Relaxed structures: Fm-3m CrN(100) on Pm-3m RbMnF3(100)

2 cells of CrN(100) on 1 of RbMnF3(100), with [011] along [011]; the film is strained by +3.0% and −0.5% in the plane and −1.4% along its normal. The learned potential PET-MAD placed the film on the substrate, for up to three pairs of terminations. DFT then relaxed up to 6 Å on each side of the interface, with the rest of the substrate held and the rest of the film rigid, and the same atoms of each slab alone.

The strained slab of Fm-3m CrN(100) alone (44 Cr and 44 N atoms), relaxed in r2SCAN+rVV10:
88
Lattice="5.9398 0 0 0 5.9398 0 0 0 33.6" pbc="T T F"
N 0 0.005 6.555
N 2.97 0.005 6.555
Cr 1.485 1.446 6.607
Cr 4.455 1.446 6.607
N 0 2.975 6.555
N 2.97 2.975 6.555
Cr 1.485 4.416 6.607
Cr 4.455 4.416 6.607
Cr 0 0.075 8.592
Cr 2.97 0.075 8.592
N 1.485 1.605 8.57
N 4.455 1.605 8.57
Cr 0 3.045 8.592
Cr 2.97 3.045 8.592
N 1.485 4.575 8.57
N 4.455 4.575 8.57
N 0 0.204 10.666
N 2.97 0.204 10.666
Cr 1.485 1.685 10.666
Cr 4.454 1.685 10.666
N 0 3.174 10.666
N 2.97 3.174 10.666
Cr 1.485 4.654 10.666
Cr 4.454 4.654 10.666
Cr 2.969 0.304 12.713
Cr 5.939 0.304 12.713
N 1.484 1.789 12.713
N 4.454 1.789 12.713
Cr 2.969 3.274 12.713
Cr 5.939 3.274 12.713
N 1.484 4.759 12.713
N 4.454 4.759 12.713
N 2.969 0.412 14.756
N 5.939 0.412 14.756
Cr 1.484 1.897 14.756
Cr 4.454 1.897 14.756
N 2.969 3.382 14.756
N 5.939 3.382 14.756
Cr 1.484 4.867 14.756
Cr 4.454 4.867 14.756
Cr 2.969 0.519 16.8
Cr 5.939 0.519 16.8
N 1.484 2.004 16.8
N 4.454 2.004 16.8
Cr 2.969 3.489 16.8
Cr 5.939 3.489 16.8
N 1.484 4.974 16.8
N 4.454 4.974 16.8
N 2.969 0.627 18.844
N 5.939 0.627 18.844
Cr 1.484 2.112 18.844
Cr 4.454 2.112 18.844
N 2.969 3.597 18.844
N 5.939 3.597 18.844
Cr 1.484 5.082 18.844
Cr 4.454 5.082 18.844
Cr 2.969 0.734 20.887
Cr 5.939 0.734 20.887
N 1.484 2.219 20.887
N 4.454 2.219 20.887
Cr 2.969 3.704 20.887
Cr 5.939 3.704 20.887
N 1.484 5.189 20.887
N 4.454 5.189 20.887
N 2.969 0.842 22.931
N 5.939 0.842 22.931
Cr 1.484 2.327 22.931
Cr 4.454 2.327 22.931
N 2.969 3.812 22.931
N 5.939 3.812 22.931
Cr 1.484 5.297 22.931
Cr 4.454 5.297 22.931
Cr 2.969 0.95 24.975
Cr 5.939 0.95 24.975
N 1.484 2.434 24.975
N 4.454 2.434 24.975
Cr 2.969 3.919 24.975
Cr 5.939 3.919 24.975
N 1.484 5.404 24.975
N 4.454 5.404 24.975
N 2.969 1.057 27.019
N 5.939 1.057 27.019
Cr 1.484 2.542 27.019
Cr 4.454 2.542 27.019
N 2.969 4.027 27.019
N 5.939 4.027 27.019
Cr 1.484 5.512 27.019
Cr 4.454 5.512 27.019
